Relaxed surfaces of Cs2Au3Br (P-3m1)

Miller indices refer to the conventional cell with roughly a = 4.8 Å, c = 10.6 Å. A slab's termination, or an adsorbate's site, needn't be the most stable one. Unless it was free, the lattice is the bulk crystal's, which may come from another functional.

A (10-12) slab (15 Au, 5 Br and 10 Cs atoms), relaxed in r2SCAN+rVV10:
30
Lattice="4.7826 0 0 0 13.5104 0 0 0 31.4117" pbc="T T F"
Cs 2.391 1.637 8.661
Au 0 12.259 8.668
Br 0 4.454 8.827
Cs 2.391 7.13 8.898
Au 2.391 11.212 9.404
Au 0 9.974 10.218
Au 2.391 9.324 11.448
Cs 0 12.671 12.191
Br 2.391 1.802 12.274
Cs 0 4.441 12.376
Au 0 8.38 12.449
Au 2.391 7.395 13.417
Au 0 6.855 14.721
Cs 2.391 9.962 15.55
Au 2.391 5.892 15.706
Br 0 12.647 15.706
Cs 2.391 1.822 15.861
Au 0 4.929 16.691
Au 2.391 4.389 17.995
Au 0 3.404 18.963
Cs 0 7.343 19.035
Br 2.391 9.982 19.137
Cs 0 12.624 19.221
Au 2.391 2.46 19.964
Au 0 1.81 21.193
Au 2.391 0.572 22.008
Cs 2.391 4.654 22.514
Br 0 7.33 22.584
Au 0 13.036 22.743
Cs 2.391 10.147 22.751

A (10-11) slab (24 Au, 8 Br and 16 Cs atoms), relaxed in r2SCAN+rVV10:
48
Lattice="9.5651 0 0 2.3913 11.4485 0 0 0 31.8251" pbc="T T F"
Au 9.566 0.093 8.466
Cs 7.14 8.025 8.883
Cs 2.394 8.069 9.429
Au 4.79 11.024 9.6
Au 9.561 10.982 9.588
Br 4.793 5.469 9.796
Br 9.511 5.536 9.811
Cs 7.203 2.837 10.163
Cs 2.313 2.879 10.235
Au 7.175 10.72 10.851
Au 2.391 11.007 11.14
Au 4.809 10.173 12.204
Au 9.54 10.176 12.207
Cs 4.819 6.219 13.26
Cs 9.534 6.228 13.281
Au 7.175 9.377 13.325
Au 2.392 9.476 13.384
Br 7.176 3.565 13.713
Br 2.395 3.64 13.815
Cs 4.766 1.039 14.449
Cs 9.583 1.098 14.596
Au 4.783 9.194 14.761
Au 9.566 9.207 14.767
Au 7.174 8.447 15.907
Au 2.391 8.456 15.918
Au 4.783 7.709 17.064
Au 9.564 7.697 17.058
Cs 7.156 4.356 17.229
Cs 2.407 4.416 17.376
Br 4.779 1.815 18.01
Br 9.563 1.89 18.112
Au 7.173 7.427 18.441
Au 2.39 7.526 18.5
Cs 9.596 10.675 18.544
Cs 4.747 10.684 18.565
Au 4.756 6.73 19.621
Au 9.59 6.727 19.618
Au 7.174 5.896 20.685
Au 2.39 6.183 20.974
Cs 4.861 2.576 21.59
Cs 9.536 2.618 21.662
Br 4.772 11.434 22.029
Br 9.62 11.367 22.014
Au 4.775 5.879 22.226
Au 9.569 5.921 22.237
Cs 7.172 8.835 22.396
Cs 2.425 8.878 22.942
Au 7.173 5.362 23.359

A (11-24) slab (18 Au, 6 Br and 12 Cs atoms), relaxed in r2SCAN+rVV10 with the first 12 atoms held:
36
Lattice="8.2836 0 0 0 14.3319 0 0 0 25.8474" pbc="T T F"
Cs 1.381 0.859 11.752
Au 2.761 4.612 11.904
Au 0 4.756 12.033
Br 0 11.922 12.033
Au 5.522 4.901 12.163
Cs 6.903 8.654 12.315
Cs 5.522 13.595 13.532
Au 6.903 3.016 13.685
Au 4.142 3.16 13.814
Br 4.142 10.326 13.814
Au 1.381 3.305 13.943
Cs 2.761 7.058 14.096
Cs 0.987 4.536 7.708
Br 0.051 1.175 8.453
Au 2.771 7.918 8.491
Cs 7.095 11.951 8.617
Au 5.543 8.129 8.661
Au 0.008 8.161 8.687
Cs 5.397 2.562 9.763
Au 6.914 6.176 10.116
Br 4.322 13.585 10.204
Au 4.158 6.353 10.281
Au 1.392 6.46 10.398
Cs 2.863 10.441 10.563
Cs 1.279 11.807 15.285
Au 2.75 1.457 15.449
Au 8.267 1.564 15.566
Br 8.104 8.664 15.643
Au 5.511 1.74 15.732
Cs 7.029 5.355 16.084
Cs 5.33 10.297 17.23
Au 4.133 14.088 17.161
Au 6.883 14.119 17.187
Br 4.091 6.741 17.395
Au 1.371 14.33 17.356
Cs 3.155 3.38 18.139

A (10-13) slab (30 Au, 10 Br and 20 Cs atoms), relaxed in r2SCAN+rVV10 with the first 22 atoms held:
60
Lattice="9.5651 0 0 2.3913 16.38 0 0 0 29.8738" pbc="T T F"
Cs 4.783 11.063 12.783
Cs 9.565 11.063 12.783
Au 2.391 5.781 12.991
Au 7.174 5.781 12.991
Br 2.391 13.573 13.588
Br 7.174 13.573 13.588
Au 4.783 4.986 14.184
Au 9.565 4.986 14.184
Cs 4.783 16.084 14.392
Cs 9.565 16.084 14.392
Au 2.391 3.812 14.937
Au 7.174 3.812 14.937
Cs 2.391 7.921 15.482
Cs 7.174 7.921 15.482
Au 4.783 2.639 15.69
Au 9.565 2.639 15.69
Br 4.783 10.432 16.286
Br 9.565 10.432 16.286
Au 2.391 1.844 16.883
Au 7.174 1.844 16.883
Cs 2.391 12.942 17.091
Cs 7.174 12.942 17.091
Br 9.567 4.672 8.004
Cs 2.328 7.136 8.061
Cs 7.237 7.133 8.062
Au 4.783 11.424 9.24
Au 9.566 11.431 9.223
Au 2.39 10.298 9.782
Au 7.176 10.296 9.78
Cs 7.174 14.24 10.022
Cs 2.391 14.255 10.014
Au 4.783 8.867 10.29
Au 9.565 8.891 10.315
Br 2.391 0.408 10.917
Br 7.174 0.408 10.917
Cs 9.565 3.132 11.186
Au 2.393 7.992 11.369
Au 7.172 7.992 11.369
Cs 4.783 2.94 11.511
Au 4.783 6.873 12.182
Au 9.565 6.929 12.243
Au 4.782 0.696 17.63
Au 9.565 0.752 17.692
Cs 9.565 4.685 18.363
Au 4.781 16.013 18.505
Au 9.567 16.013 18.505
Cs 4.782 4.493 18.688
Br 2.391 7.217 18.957
Br 7.173 7.217 18.956
Au 2.391 15.138 19.584
Au 7.174 15.114 19.558
Cs 4.783 9.75 19.859
Cs 9.565 9.765 19.852
Au 4.784 13.707 20.092
Au 9.563 13.709 20.094
Au 2.391 12.581 20.634
Au 7.173 12.574 20.651
Cs 2.454 0.489 21.812
Cs 7.111 0.492 21.812
Br 4.781 2.953 21.87

A (11-20) slab (15 Au, 5 Br and 10 Cs atoms), relaxed in r2SCAN+rVV10:
30
Lattice="8.2836 0 0 0 10.673 0 0 0 25.9451" pbc="T T F"
Cs 6.812 3.091 7.816
Cs 1.472 7.582 7.816
Br 4.142 5.336 7.97
Au 1.38 0.188 8.246
Au 6.903 10.485 8.246
Au 4.142 0 8.251
Br 0 5.336 10.295
Cs 2.824 3.14 10.363
Cs 5.459 7.533 10.363
Au 0 0 10.623
Au 5.524 0.218 10.624
Au 2.759 10.455 10.624
Au 4.142 0 12.973
Au 1.384 0.162 12.973
Cs 7.008 3.207 12.973
Br 4.142 5.336 12.973
Cs 1.276 7.466 12.973
Au 6.899 10.511 12.973
Au 0 0 15.322
Au 5.524 0.218 15.321
Au 2.759 10.455 15.321
Cs 2.824 3.14 15.582
Br 0 5.336 15.65
Cs 5.459 7.533 15.582
Au 4.142 0 17.694
Au 1.38 0.188 17.699
Au 6.903 10.485 17.699
Br 4.142 5.336 17.975
Cs 6.812 3.091 18.129
Cs 1.472 7.582 18.129

A (0001) slab (6 Au, 2 Br and 4 Cs atoms), relaxed in r2SCAN+rVV10:
12
Lattice="4.7826 0 0 0 8.2836 0 0 0 27.053" pbc="T T F"
Br 0 8.263 8.599
Cs 2.391 1.525 10.357
Cs 0 5.506 10.443
Au 2.391 6.902 13.305
Au 0 2.763 13.363
Au 2.391 4.143 13.505
Au 0 8.282 13.548
Au 2.391 1.379 13.69
Au 0 5.523 13.748
Cs 2.391 6.92 16.61
Cs 0 2.616 16.696
Br 2.391 4.163 18.454

A (11-22) slab (15 Au, 5 Br and 10 Cs atoms), relaxed in r2SCAN+rVV10 with the first 8 atoms held:
30
Lattice="8.2836 0 0 0 11.6955 0 0 0 26.9458" pbc="T T F"
Cs 1.381 5.942 12.209
Cs 2.761 0.865 12.554
Au 6.903 8.585 13.394
Br 0 2.914 13.473
Au 4.142 8.762 13.473
Au 1.381 8.939 13.552
Cs 5.522 4.964 14.391
Cs 6.903 11.582 14.737
Cs 2.616 2.419 8.174
Br 0.145 4.776 9.042
Au 6.93 10.665 9.135
Au 1.41 10.872 9.222
Au 4.167 10.913 9.231
Cs 5.738 7.073 9.459
Cs 6.907 1.974 10.405
Br 4.149 4.006 11.088
Au 2.785 9.525 11.222
Au 0.03 9.79 11.349
Au 5.538 9.849 11.384
Au 2.746 7.675 15.562
Au 8.254 7.734 15.597
Au 5.499 7.999 15.724
Br 4.135 1.822 15.858
Cs 1.377 3.855 16.541
Cs 2.546 10.451 17.487
Au 4.117 6.611 17.714
Au 6.874 6.652 17.724
Au 1.354 6.859 17.811
Br 8.138 1.052 17.904
Cs 5.668 3.409 18.772

A (01-13) slab (30 Au, 10 Br and 20 Cs atoms), relaxed in r2SCAN+rVV10:
60
Lattice="9.5651 0 0 -2.3913 16.38 0 0 0 29.8738" pbc="T T F"
Au 7.157 16.096 8.887
Cs 4.787 5.839 9.22
Au 2.361 0.892 9.405
Au 7.155 0.855 9.424
Cs -0.013 6.129 9.376
Br 4.813 9.378 9.387
Cs 4.936 13.087 9.382
Cs -0.023 13.26 9.431
Br -0.01 9.647 9.477
Au 4.761 2.057 9.921
Au -0.026 2.323 9.872
Au 2.4 3.19 10.903
Au 7.126 3.165 10.922
Au 4.766 4.049 11.989
Au -0.017 4.092 11.971
Cs 2.436 9.275 11.952
Cs 7.149 9.305 11.989
Br 2.474 12.856 11.994
Br 7.205 12.88 12.118
Cs -0.005 0.087 12.363
Cs 2.397 16.364 12.396
Au 2.387 5.354 12.585
Au 7.16 5.375 12.553
Au -0.008 6.288 13.608
Au 4.776 6.281 13.611
Au 2.387 7.217 14.619
Au 7.171 7.215 14.619
Cs 0.075 12.451 14.686
Cs 4.804 12.457 14.733
Br 0 16.045 14.937
Br 4.783 16.045 14.937
Cs 7.152 3.253 15.141
Cs 2.316 3.258 15.188
Au 0.005 8.492 15.255
Au 4.786 8.494 15.255
Au 2.4 9.421 16.266
Au 7.18 9.428 16.262
Au 4.796 10.334 17.321
Au 0.004 10.356 17.289
Cs 2.397 15.622 17.511
Cs 7.168 15.726 17.478
Br 4.752 2.829 17.756
Br -0.083 2.853 17.88
Cs -0.044 6.434 17.922
Cs 4.808 6.404 17.885
Au 2.409 11.617 17.902
Au 7.191 11.66 17.884
Au -0.008 12.519 18.971
Au 4.83 12.544 18.952
Au 2.417 13.386 20.002
Au 7.196 13.653 19.953
Cs 2.414 2.449 20.443
Br 2.402 6.062 20.397
Au 4.801 14.854 20.45
Cs 7.021 2.622 20.491
Br 7.144 6.331 20.487
Cs 2.405 9.581 20.497
Au 0.03 14.818 20.468
Cs 7.169 9.871 20.654
Au 2.408 15.993 20.987

A (11-21) slab (30 Au, 10 Br and 20 Cs atoms), relaxed in r2SCAN+rVV10 with the first 22 atoms held:
60
Lattice="8.2836 0 0 0 21.8752 0 0 0 28.1318" pbc="T T F"
Cs 5.522 6.354 12.224
Cs 1.381 17.291 12.224
Au 2.761 9.18 12.857
Au 0 9.369 12.899
Au 5.522 9.558 12.942
Au 6.903 20.118 12.857
Au 4.142 20.307 12.899
Au 1.381 20.496 12.942
Cs 6.903 1.447 13.575
Cs 2.761 12.385 13.575
Br 4.142 3.639 14.066
Br 0 14.577 14.066
Cs 1.381 5.831 14.557
Cs 5.522 16.768 14.557
Au 6.903 8.657 15.19
Au 4.142 8.846 15.233
Au 2.761 19.595 15.19
Au 0 19.784 15.233
Au 1.381 9.035 15.275
Au 5.522 19.973 15.275
Cs 2.761 0.924 15.908
Cs 6.903 11.862 15.908
Au 2.774 10.371 8.278
Au 5.532 10.445 8.313
Au 0.018 10.481 8.315
Cs 2.707 13.657 8.561
Cs 6.805 2.283 8.899
Br 4.256 4.65 9.339
Cs 1.582 6.992 9.315
Br 0.08 15.865 9.276
Cs 5.655 18.049 9.762
Au 6.908 9.818 10.589
Au 4.15 10.015 10.634
Au 2.758 20.815 10.572
Au 8.271 21.121 10.63
Au 1.389 10.095 10.664
Au 5.516 21.271 10.657
Cs 6.981 13.122 10.945
Cs 2.754 2.151 11.223
Br 0.004 4.281 11.517
Br 4.161 15.182 11.532
Br 8.28 2.997 16.615
Br 4.123 13.972 16.6
Cs 5.529 5.127 16.908
Cs 1.303 16.031 17.187
Au 2.768 7.882 17.475
Au 0.013 8.032 17.502
Au 4.134 19.138 17.498
Au 6.895 19.058 17.468
Au 1.375 19.335 17.542
Au 5.526 8.339 17.56
Cs 2.629 11.104 18.37
Cs 6.701 0.286 18.816
Br 4.027 2.628 18.793
Br 8.204 13.288 18.855
Cs 1.479 4.995 19.233
Cs 5.577 15.496 19.571
Au 2.751 18.709 19.819
Au 8.265 18.672 19.817
Au 5.51 18.782 19.854
